Relaxed structures from a DFT study of interstitial vanadium (V, which isn't a vacancy) in Si (Fd-3m)

They can include metastable forms and reference structures, such as a clean host or a free molecule. Learned potentials proposed many of the starting structures, and made any amorphous part.

A periodic cell (Si256V, net moment 5 μB), relaxed in DD-r2SCAN (8.5% exact exchange):
257
Lattice="-10.8755 10.8755 10.8755 10.8755 -10.8755 10.8755 10.8755 10.8755 -10.8755" pbc="T T T"
Si 10.873 8.159 -8.155
Si 8.158 10.875 -8.156
Si 9.508 12.235 -6.797
Si 6.796 14.946 -6.797
Si 6.87 9.443 -6.724
Si 5.438 5.439 -5.44
Si 8.203 8.109 -5.39
Si 5.437 10.875 -5.435
Si 10.873 10.874 -5.44
Si 4.079 4.079 -4.08
Si 9.517 4.074 -4.076
Si 14.955 4.076 -4.077
Si 6.794 6.781 -4.061
Si 12.238 6.795 -4.076
Si 9.532 9.518 -4.061
Si 6.796 12.235 -4.085
Si 4.08 14.97 -4.061
Si 5.437 2.719 -2.719
Si 10.876 2.716 -2.717
Si 16.314 2.716 -2.717
Si 2.721 5.439 -2.72
Si 8.16 5.427 -2.708
Si 13.596 5.436 -2.717
Si 5.438 8.159 -2.72
Si 10.885 8.152 -2.708
Si 2.72 10.877 -2.72
Si 8.153 10.874 -2.72
Si 5.435 13.592 -2.72
Si 2.714 16.324 -2.708
Si 4.077 1.359 -1.359
Si 9.516 1.357 -1.357
Si 14.953 1.359 -1.352
Si 1.363 4.08 -1.361
Si 6.796 4.072 -1.353
Si 12.234 4.078 -1.359
Si 4.079 6.799 -1.36
Si 9.517 6.795 -1.355
Si 1.36 9.518 -1.36
Si 6.797 9.515 -1.359
Si 4.077 12.235 -1.359
Si 9.513 12.233 -1.36
Si 1.356 14.956 -1.355
Si 6.794 14.952 -1.36
Si -0.002 0.001 0.003
Si 5.437 0 0
Si 10.876 -0.002 0.003
Si 16.312 0 -0.002
Si 2.718 2.719 0
Si 8.157 2.715 0.004
Si 13.593 2.719 0
Si 0.01 5.448 -0.004
Si 5.437 5.438 0
Si 10.876 5.436 0.003
Si 2.722 8.16 -0.001
Si 8.156 8.156 0.001
Si -0.001 10.876 0
Si 5.437 10.875 0
Si 2.718 13.595 0.001
Si 8.152 13.591 -0.001
Si -0.003 16.315 0.003
Si 17.745 1.433 1.287
Si 4.077 -1.358 1.361
Si 9.515 -1.36 1.359
Si 20.383 -1.36 1.36
Si 1.359 1.36 1.359
Si 6.796 1.358 1.361
Si 12.241 1.359 1.36
Si -1.344 4.095 1.362
Si 4.077 4.078 1.36
Si 9.516 4.076 1.362
Si 14.953 4.071 1.36
Si 1.365 6.803 1.36
Si 6.796 6.797 1.36
Si 12.236 6.796 1.362
Si -1.36 9.516 1.36
Si 4.079 9.517 1.36
Si 9.515 9.516 1.36
Si 1.358 12.235 1.36
Si 6.795 12.233 1.36
Si -1.362 14.955 1.362
Si 4.077 14.954 1.36
Si 1.357 17.674 1.362
Si 5.437 -2.719 2.719
Si 10.876 -2.717 2.718
Si 16.312 -2.721 2.719
Si 2.718 0 2.719
Si 8.156 0 2.719
Si 13.591 0 2.719
V 16.312 0 2.719
Si -0.002 2.716 2.718
Si 5.437 2.719 2.719
Si 10.876 2.716 2.721
Si 16.312 2.721 2.719
Si 2.718 5.437 2.719
Si 8.156 5.437 2.719
Si 13.596 5.436 2.721
Si -0.001 8.156 2.719
Si 5.437 8.156 2.719
Si 10.875 8.156 2.719
Si -2.72 10.875 2.719
Si 2.718 10.875 2.719
Si 8.156 10.875 2.719
Si -0.001 13.594 2.719
Si 5.437 13.594 2.719
Si -2.722 16.314 2.721
Si 2.718 16.313 2.719
Si 4.077 -4.079 4.079
Si 9.516 -4.077 4.077
Si 14.953 -4.071 4.079
Si 1.359 -1.36 4.079
Si 6.796 -1.358 4.077
Si 12.241 -1.36 4.079
Si 4.077 1.358 4.077
Si 9.515 1.36 4.079
Si 1.357 4.076 4.077
Si 6.796 4.078 4.079
Si 12.217 4.095 4.076
Si -1.362 6.796 4.077
Si 4.077 6.797 4.079
Si 9.509 6.803 4.079
Si 1.358 9.516 4.079
Si 6.795 9.517 4.079
Si -1.36 12.235 4.079
Si 4.079 12.233 4.079
Si 1.365 14.948 4.079
Si -4.079 14.953 4.079
Si -1.344 17.656 4.076
Si 14.88 1.433 4.152
Si 5.437 -5.438 5.438
Si 10.876 -5.436 5.435
Si 2.718 -2.719 5.438
Si 8.157 -2.715 5.435
Si 13.593 -2.719 5.438
Si 5.437 0 5.438
Si 10.876 0.001 5.436
Si -2.719 2.719 5.439
Si 2.717 2.715 5.435
Si 8.155 2.719 5.438
Si -0.003 5.436 5.435
Si 5.437 5.438 5.438
Si 10.864 5.448 5.442
Si 16.311 5.436 5.436
Si -2.723 8.155 5.435
Si 2.718 8.156 5.438
Si 8.152 8.16 5.439
Si -5.439 10.875 5.438
Si -0.001 10.875 5.438
Si 5.437 10.875 5.439
Si -2.719 13.594 5.438
Si 2.722 13.591 5.439
Si 0.01 16.302 5.442
Si 13.546 2.766 5.485
Si 9.517 -6.795 6.793
Si 6.796 -4.073 6.792
Si 12.234 -4.078 6.797
Si 4.077 -1.36 6.798
Si 9.516 -1.358 6.796
Si 14.953 -1.36 6.79
Si 1.357 1.357 6.796
Si 6.796 1.359 6.798
Si 12.217 1.357 6.814
Si -1.361 4.078 6.797
Si 4.077 4.072 6.792
Si 9.511 4.08 6.8
Si -4.081 6.796 6.796
Si 1.356 6.795 6.793
Si 6.794 6.799 6.799
Si 12.232 6.801 6.8
Si -6.798 9.516 6.798
Si -1.366 9.516 6.792
Si 4.077 9.515 6.797
Si 9.513 9.518 6.799
Si -4.079 12.235 6.798
Si 1.36 12.233 6.799
Si 6.797 12.235 6.797
Si 8.16 -5.427 8.146
Si 2.714 5.427 8.146
Si -0.012 8.152 8.146
Si 5.437 -2.719 8.157
Si 10.876 -2.716 8.155
Si 2.718 0 8.157
Si 8.156 0 8.157
Si -0.003 2.716 8.155
Si 5.437 2.719 8.157
Si 10.864 2.723 8.168
Si -2.723 5.436 8.155
Si 8.153 5.439 8.159
Si -5.439 8.156 8.157
Si 5.435 8.159 8.158
Si 10.873 8.159 8.159
Si -8.158 10.876 8.157
Si -2.72 10.875 8.157
Si 2.72 10.874 8.158
Si 8.153 10.877 8.158
Si 6.794 -6.781 9.5
Si 4.079 -4.08 9.518
Si 9.517 -4.074 9.514
Si 1.365 -1.36 9.522
Si 6.796 -1.36 9.516
Si 4.077 1.359 9.516
Si 9.509 1.359 9.522
Si 1.356 4.074 9.514
Si 6.794 4.079 9.518
Si -6.798 6.803 9.522
Si -1.365 6.795 9.514
Si 4.08 6.78 9.5
Si 9.515 6.797 9.517
Si -9.518 9.518 9.518
Si -4.079 9.516 9.516
Si 1.342 9.518 9.5
Si 6.796 9.516 9.524
Si 8.203 -8.11 10.829
Si 2.671 8.109 10.829
Si 5.438 -5.439 10.878
Si 2.722 -2.72 10.879
Si 8.156 -2.719 10.876
Si -0.001 0 10.876
Si 5.437 0 10.876
Si 2.718 2.718 10.876
Si 8.152 2.72 10.879
Si -5.439 5.437 10.876
Si -0.012 5.427 10.872
Si 5.435 5.439 10.878
Si -8.159 8.16 10.879
Si -2.72 8.156 10.875
Si 8.156 8.156 10.875
Si 6.797 -4.078 12.235
Si 4.079 -1.36 12.237
Si 1.358 1.359 12.235
Si 6.795 1.359 12.237
Si -1.366 4.072 12.235
Si 4.077 4.078 12.235
Si -4.079 6.797 12.235
Si 1.342 6.781 12.238
Si 6.796 6.804 12.235
Si 4.004 9.443 12.162
Si 8.153 -5.439 13.593
Si 5.437 -2.72 13.595
Si 2.718 0 13.595
Si -0.001 2.719 13.595
Si 5.437 2.719 13.595
Si -2.72 5.438 13.595
Si 2.72 5.439 13.593
Si 4.077 -4.078 14.955
Si 1.358 -1.36 14.954
Si 6.795 -1.36 14.953
Si -1.36 1.359 14.954
Si 4.079 1.359 14.953
Si -4.079 4.078 14.954
Si 1.36 4.079 14.952
Si 2.718 -2.719 16.314
Si -0.001 0 16.314
Si -2.719 2.719 16.313
Si 2.722 2.72 16.31
Si 1.365 1.359 17.667
Si 0.01 2.723 19.022
Si -1.344 1.357 20.375

A periodic cell (Si256V, charge +2, net moment 3 μB), relaxed in r2SCAN:
257
Lattice="-10.8885 10.8885 10.8885 10.8885 -10.8885 10.8885 10.8885 10.8885 -10.8885" pbc="T T T"
Si 9.511 6.798 -6.79
Si 6.798 9.512 -6.79
Si 8.155 8.155 -5.433
Si 9.523 4.08 -4.082
Si 6.795 6.796 -4.073
Si 12.236 6.788 -4.066
Si 9.511 9.512 -4.076
Si 6.787 12.237 -4.066
Si 10.888 2.721 -2.722
Si 8.167 5.442 -2.72
Si 13.615 5.435 -2.713
Si 5.441 8.168 -2.72
Si 10.889 8.167 -2.713
Si 2.72 10.889 -2.722
Si 8.166 10.89 -2.714
Si 5.435 13.616 -2.713
Si 9.527 1.36 -1.361
Si 14.967 1.364 -1.362
Si 6.807 4.081 -1.359
Si 12.245 4.08 -1.358
Si 4.08 6.808 -1.359
Si 9.523 6.804 -1.357
Si 1.359 9.528 -1.361
Si 6.803 9.524 -1.358
Si 4.079 12.246 -1.358
Si 1.363 14.968 -1.362
Si 2.774 2.775 -0.053
Si 5.452 0.002 0.001
Si 10.887 0 -0.001
Si 16.323 -0.002 0.001
Si 8.169 2.722 0
Si 13.607 2.72 0.002
Si 10.888 5.444 0.001
Si 0.001 5.453 0.001
Si 5.452 5.453 -0.005
Si 2.721 8.17 0
Si 8.167 8.168 0.002
Si -0.001 10.888 -0.001
Si 5.443 10.889 0.001
Si 2.72 13.608 0.002
Si -0.003 16.324 0.001
Si 1.422 1.423 1.299
Si 17.686 1.376 1.346
Si 1.375 17.687 1.346
Si 9.529 -1.361 1.361
Si 14.964 -1.36 1.362
Si 6.811 1.36 1.362
Si 12.246 1.361 1.361
Si 4.1 4.101 1.374
Si 9.527 4.084 1.362
Si 14.967 4.084 1.358
Si 1.359 6.812 1.362
Si 6.807 6.808 1.365
Si 12.248 6.805 1.362
Si -1.362 9.53 1.361
Si 4.083 9.528 1.362
Si 9.526 9.527 1.364
Si 1.36 12.247 1.361
Si 6.804 12.249 1.362
Si -1.361 14.965 1.362
Si 4.084 14.968 1.358
Si 5.452 -2.722 2.724
Si 10.887 -2.723 2.722
Si 16.323 -2.722 2.72
V -0.001 0 2.722
Si 2.755 0 2.722
Si 8.171 0 2.722
Si 13.604 0 2.722
Si 19.02 0 2.722
Si 5.452 2.722 2.721
Si 10.887 2.723 2.722
Si 16.323 2.721 2.724
Si -0.001 2.756 2.722
Si 8.166 5.444 2.722
Si 13.609 5.444 2.723
Si -2.723 5.453 2.724
Si 2.721 5.453 2.72
Si -0.001 8.172 2.722
Si 5.443 8.167 2.721
Si 10.887 8.165 2.722
Si -2.724 10.888 2.722
Si 2.722 10.888 2.722
Si 8.164 10.888 2.722
Si -0.001 13.605 2.722
Si 5.443 13.609 2.723
Si -2.723 16.324 2.72
Si 2.721 16.324 2.724
Si -0.001 19.021 2.722
Si 9.527 -4.084 4.083
Si 14.967 -4.085 4.087
Si 1.422 -1.423 4.145
Si 6.811 -1.36 4.082
Si 12.246 -1.361 4.083
Si -1.424 1.423 4.145
Si 4.089 1.376 4.098
Si 9.529 1.361 4.083
Si 14.964 1.36 4.082
Si 1.375 4.09 4.098
Si 6.808 4.084 4.087
Si 12.248 4.083 4.083
Si -1.361 6.812 4.082
Si 4.083 6.809 4.087
Si 9.527 6.805 4.083
Si -4.085 9.528 4.083
Si 1.36 9.53 4.083
Si 6.804 9.528 4.083
Si -1.362 12.247 4.083
Si 4.083 12.249 4.083
Si -4.086 14.968 4.087
Si 1.359 14.965 4.082
Si 10.888 -5.445 5.443
Si 8.169 -2.723 5.445
Si 13.607 -2.721 5.443
Si 5.452 -0.002 5.444
Si 10.887 0 5.445
Si 16.323 0.002 5.444
Si 8.168 2.721 5.443
Si 13.606 2.722 5.445
Si 5.445 5.446 5.443
Si 10.887 5.444 5.443
Si -0.003 5.453 5.444
Si -2.723 8.17 5.445
Si 2.72 8.169 5.443
Si 8.165 8.166 5.441
Si -5.446 10.889 5.443
Si -0.001 10.888 5.445
Si 5.443 10.888 5.443
Si -2.722 13.608 5.443
Si 2.721 13.607 5.445
Si 0.001 16.324 5.444
Si 2.774 -2.776 5.498
Si -0.001 0 5.478
Si 2.732 2.733 5.455
Si -2.776 2.775 5.498
Si 9.523 -6.804 6.802
Si 6.807 -4.081 6.804
Si 12.245 -4.08 6.803
Si 9.527 -1.361 6.806
Si 14.967 -1.364 6.807
Si 4.1 -1.348 6.823
Si 1.375 1.376 6.812
Si 6.808 1.364 6.807
Si 12.248 1.36 6.806
Si -1.349 4.1 6.823
Si 4.092 4.093 6.815
Si 9.53 4.08 6.803
Si 14.968 4.081 6.804
Si -4.082 6.808 6.804
Si 1.363 6.809 6.807
Si 6.806 6.807 6.803
Si 12.252 6.804 6.802
Si -1.361 9.528 6.806
Si 4.079 9.531 6.803
Si 9.527 9.528 6.799
Si -4.081 12.246 6.803
Si 1.359 12.249 6.806
Si 6.803 12.253 6.802
Si 4.08 14.969 6.804
Si 8.167 -5.442 8.165
Si 13.615 -5.436 8.158
Si 5.452 -2.727 8.175
Si 10.888 -2.721 8.167
Si 2.721 -0.002 8.175
Si 8.166 -0.001 8.166
Si -0.003 2.721 8.175
Si 5.445 2.72 8.168
Si 10.887 2.721 8.167
Si 2.719 5.446 8.168
Si 8.16 5.435 8.158
Si 13.608 5.442 8.165
Si -2.728 5.453 8.175
Si -5.443 8.168 8.165
Si -0.002 8.167 8.166
Si 5.435 8.161 8.158
Si 10.886 8.167 8.158
Si -2.722 10.889 8.167
Si 2.72 10.888 8.167
Si 8.166 10.887 8.158
Si -5.437 13.616 8.158
Si 5.441 13.609 8.165
Si 9.511 -9.513 9.521
Si 6.795 -6.796 9.518
Si 12.236 -6.788 9.51
Si 4.08 -4.082 9.53
Si 9.523 -4.08 9.526
Si 1.359 -1.36 9.534
Si 6.807 -1.358 9.531
Si -1.361 1.36 9.534
Si 4.084 1.364 9.531
Si 9.527 1.36 9.527
Si -4.082 4.081 9.53
Si 1.363 4.084 9.531
Si 6.806 4.08 9.529
Si -6.797 6.796 9.518
Si -1.359 6.808 9.53
Si 4.08 6.807 9.529
Si 9.539 6.788 9.51
Si -9.513 9.512 9.521
Si -4.081 9.524 9.526
Si 1.36 9.528 9.527
Si 6.787 9.54 9.51
Si -6.789 12.237 9.51
Si 8.112 8.113 10.835
Si 8.155 -8.156 10.878
Si 5.441 -5.443 10.89
Si 2.721 -2.723 10.892
Si 8.167 -2.72 10.89
Si -0.001 0 10.894
Si 5.443 -0.001 10.89
Si -2.723 2.722 10.892
Si 2.72 2.72 10.891
Si 8.165 2.718 10.888
Si -5.443 5.442 10.89
Si -0.002 5.444 10.89
Si 5.435 5.435 10.884
Si -8.157 8.156 10.878
Si -2.721 8.168 10.89
Si 2.718 8.166 10.888
Si 9.511 -6.799 12.235
Si 6.803 -4.08 12.246
Si -4.081 6.804 12.246
Si -6.8 9.512 12.235
Si 9.464 9.465 12.188
Si 4.083 -1.361 12.25
Si 1.36 1.361 12.252
Si 6.804 1.36 12.25
Si -1.361 4.084 12.25
Si 4.079 4.08 12.253
Si 1.36 6.805 12.25
Si 6.787 6.788 12.262
Si 5.444 -2.721 13.612
Si 2.722 0 13.611
Si -0.001 2.723 13.611
Si 5.444 2.721 13.61
Si -2.722 5.444 13.612
Si 2.72 5.444 13.61
Si 6.787 -6.788 14.959
Si 4.079 -4.08 14.969
Si 1.36 -1.361 14.969
Si -1.362 1.361 14.969
Si 4.083 1.36 14.971
Si -4.081 4.08 14.969
Si 1.359 4.084 14.971
Si -6.789 6.788 14.959
Si 5.435 -5.436 16.338
Si 2.72 -2.721 16.331
Si -0.001 0 16.327
Si -2.722 2.721 16.331
Si 2.721 2.722 16.329
Si -5.437 5.435 16.338
Si 5.441 5.442 16.331
Si 4.083 -1.364 17.691
Si 1.359 1.36 17.687
Si 4.08 4.081 17.691
Si 2.721 0.002 19.047
Si 0.001 2.721 19.047
Si -0.001 0 21.744

A periodic cell (Si256V, charge +1, net moment 4 μB), relaxed in r2SCAN:
257
Lattice="-10.8885 10.8885 10.8885 10.8885 -10.8885 10.8885 10.8885 10.8885 -10.8885" pbc="T T T"
Si 9.526 9.528 -9.527
Si 10.887 8.168 -8.166
Si 8.166 10.889 -8.167
Si 9.528 6.806 -6.807
Si 6.805 9.528 -6.807
Si 10.886 5.446 -5.443
Si 8.169 8.169 -5.447
Si 5.445 10.889 -5.447
Si 8.166 13.607 -5.444
Si 9.528 4.082 -4.083
Si 14.975 4.094 -4.074
Si 6.813 6.8 -4.091
Si 12.249 6.805 -4.082
Si 9.528 9.527 -4.083
Si 6.805 12.247 -4.083
Si 10.887 2.721 -2.722
Si 16.332 2.723 -2.719
Si 8.168 5.444 -2.721
Si 13.609 5.449 -2.717
Si 5.459 8.175 -2.738
Si 10.888 8.167 -2.722
Si 2.73 10.892 -2.724
Si 8.168 10.889 -2.723
Si 5.448 13.614 -2.726
Si 2.722 16.334 -2.722
Si 4.082 1.36 -1.36
Si 14.971 1.362 -1.359
Si 1.361 4.08 -1.36
Si 6.814 4.072 -1.365
Si 12.25 4.081 -1.361
Si 4.132 6.754 -1.41
Si 9.529 6.804 -1.361
Si 6.811 9.525 -1.361
Si 4.09 12.25 -1.369
Si 9.527 12.247 -1.357
Si 1.359 14.975 -1.36
Si 4.08 17.694 -1.358
Si 2.787 8.097 -0.065
Si 0 -0.001 0.001
Si 5.443 0 0.002
Si 10.889 -0.001 0.001
Si 16.332 0 0
Si 2.721 2.72 0.002
Si 8.17 2.717 0.002
Si 13.611 2.722 0.001
Si 5.461 5.427 0.007
Si 10.889 5.443 0
Si 8.17 8.166 0
Si 5.445 10.891 -0.008
Si 2.734 13.61 -0.012
Si 8.165 13.609 0
Si -0.001 16.336 0.001
Si 4.082 -1.361 1.362
Si 9.527 -1.361 1.362
Si 14.971 -1.361 1.361
Si 1.36 1.359 1.362
Si 6.805 1.36 1.361
Si 12.249 1.362 1.361
Si 17.693 1.361 1.362
Si -1.361 4.08 1.363
Si 4.083 4.08 1.361
Si 9.527 4.084 1.36
Si 14.971 4.084 1.362
Si 1.36 6.777 1.361
Si 6.807 6.808 1.36
Si 12.249 6.804 1.362
V 1.36 9.527 1.361
Si 4.098 9.527 1.361
Si 9.529 9.527 1.361
Si 6.806 12.246 1.363
Si 1.359 12.278 1.361
Si -1.362 14.975 1.36
Si 4.081 14.976 1.363
Si 1.36 17.696 1.362
Si 5.443 -2.722 2.723
Si 10.889 -2.721 2.721
Si 16.332 -2.721 2.722
Si 2.721 -0.001 2.723
Si 8.165 -0.001 2.723
Si 13.609 -0.001 2.721
Si 0.001 2.72 2.722
Si 5.444 2.72 2.724
Si 10.887 2.723 2.722
Si 16.327 2.717 2.721
Si 2.734 5.445 2.735
Si 8.166 5.445 2.723
Si 13.609 5.443 2.723
Si 5.445 8.164 2.729
Si 10.889 8.167 2.722
Si -2.725 10.891 2.731
Si 8.169 10.889 2.722
Si -0.014 13.61 2.735
Si 5.46 13.627 2.715
Si -2.724 16.334 2.723
Si 2.72 16.336 2.722
Si -0.067 8.096 2.788
Si 2.786 10.958 2.787
Si 4.082 -4.082 4.084
Si 9.529 -4.081 4.083
Si 1.36 -1.361 4.084
Si 6.804 -1.361 4.083
Si 12.249 -1.361 4.081
Si -1.362 1.36 4.084
Si 4.081 1.36 4.083
Si 9.526 1.362 4.082
Si 14.968 1.358 4.083
Si 1.36 4.08 4.084
Si 6.805 4.083 4.081
Si 12.248 4.082 4.083
Si 17.683 4.072 4.088
Si -1.411 6.754 4.134
Si 4.091 6.805 4.091
Si 9.527 6.808 4.08
Si 14.968 6.805 4.084
Si 1.36 9.527 4.099
Si 6.811 9.529 4.083
Si -1.371 12.25 4.091
Si 4.131 12.301 4.133
Si 1.36 14.975 4.083
Si 5.443 -5.441 5.445
Si 10.887 -5.443 5.444
Si 2.72 -2.722 5.445
Si 8.165 -2.723 5.443
Si 13.61 -2.722 5.441
Si 0 0 5.444
Si 5.44 -0.002 5.442
Si 10.888 0 5.441
Si 2.722 2.72 5.445
Si 8.166 2.723 5.442
Si 13.61 2.721 5.444
Si 5.448 5.44 5.449
Si 10.889 5.449 5.44
Si 16.328 5.443 5.445
Si 2.729 8.163 5.446
Si 8.168 8.165 5.445
Si -5.448 10.889 5.446
Si -0.009 10.891 5.445
Si -2.728 13.614 5.449
Si 0.006 5.427 5.463
Si -2.74 8.175 5.461
Si 5.459 10.88 5.46
Si 2.713 13.628 5.462
Si 9.529 -6.805 6.805
Si 6.804 -4.081 6.806
Si 12.25 -4.08 6.804
Si 4.081 -1.361 6.806
Si 9.527 -1.359 6.8
Si 14.971 -1.363 6.799
Si 1.36 1.36 6.807
Si 6.796 1.366 6.798
Si 12.248 1.358 6.803
Si -1.366 4.072 6.816
Si 4.08 4.084 6.806
Si 9.523 4.094 6.796
Si 14.968 4.083 6.806
Si -4.093 6.8 6.814
Si 1.359 6.808 6.808
Si 6.805 6.808 6.806
Si 12.248 6.806 6.806
Si -6.808 9.527 6.807
Si -1.363 9.525 6.812
Si 4.082 9.529 6.811
Si 9.527 9.528 6.806
Si -4.085 12.247 6.807
Si 1.361 12.246 6.808
Si 6.812 12.255 6.813
Si 13.603 -5.461 8.149
Si 10.895 2.739 8.149
Si 10.886 -8.168 8.167
Si 8.161 -5.448 8.162
Si 5.441 -2.723 8.166
Si 10.88 -2.725 8.166
Si 2.721 -0.001 8.167
Si 8.149 -0.009 8.151
Si 0 2.717 8.172
Si 5.44 2.723 8.167
Si -2.723 5.443 8.17
Si 2.721 5.445 8.167
Si 8.165 5.448 8.166
Si -5.449 8.168 8.171
Si -0.001 8.166 8.171
Si 5.444 8.166 8.169
Si 10.888 8.167 8.167
Si -8.168 10.889 8.168
Si -2.724 10.889 8.169
Si 2.721 10.889 8.17
Si 8.169 10.887 8.17
Si -5.445 13.607 8.167
Si 9.528 -9.528 9.53
Si 6.804 -6.804 9.53
Si 4.082 -4.081 9.531
Si 9.519 -4.083 9.52
Si 1.36 -1.361 9.528
Si 6.798 -1.359 9.528
Si 12.249 -1.36 9.512
Si 4.08 1.362 9.528
Si 9.477 1.413 9.479
Si -4.084 4.083 9.53
Si 1.359 4.084 9.528
Si 6.795 4.094 9.524
Si -1.363 6.805 9.53
Si 4.079 6.808 9.528
Si 9.526 6.807 9.527
Si -9.529 9.528 9.528
Si -4.085 9.527 9.53
Si 1.36 9.527 9.53
Si 6.805 9.528 9.528
Si -1.359 12.246 9.528
Si 10.822 0.07 10.824
Si 8.165 -8.167 10.888
Si 5.443 -5.443 10.889
Si 10.875 -5.444 10.876
Si 2.72 -2.722 10.89
Si 8.164 -2.725 10.882
Si 0 0 10.89
Si 5.439 0 10.889
Si 2.72 2.723 10.889
Si 8.147 2.739 10.896
Si -5.445 5.446 10.888
Si -0.002 5.444 10.89
Si 5.438 5.449 10.89
Si -8.168 8.168 10.89
Si -2.724 8.167 10.89
Si 2.72 8.167 10.89
Si 8.165 8.167 10.889
Si 6.802 1.358 12.249
Si 4.082 4.082 12.249
Si 1.36 6.805 12.25
Si 6.804 6.806 12.249
Si 6.802 -4.08 12.252
Si 4.079 -1.361 12.25
Si 9.51 -1.361 12.251
Si 1.36 1.362 12.25
Si -1.363 4.082 12.251
Si -4.085 6.806 12.251
Si 8.148 -5.461 13.604
Si 5.439 -2.722 13.611
Si 2.72 0 13.61
Si -0.001 2.723 13.612
Si 5.442 2.721 13.611
Si -2.719 5.449 13.61
Si 2.721 5.443 13.611
Si 1.36 -1.361 14.972
Si 6.797 -1.363 14.973
Si -1.36 1.361 14.973
Si 4.081 1.359 14.97
Si -4.075 4.094 14.976
Si 1.361 4.084 14.972
Si 6.804 4.083 14.97
Si 4.083 6.805 14.97
Si 2.721 -2.721 16.334
Si -0.001 -0.001 16.334
Si -2.72 2.723 16.333
Si 2.719 2.717 16.329
Si 5.443 5.444 16.33
Si 1.36 1.36 17.694
Si 4.086 4.072 17.685
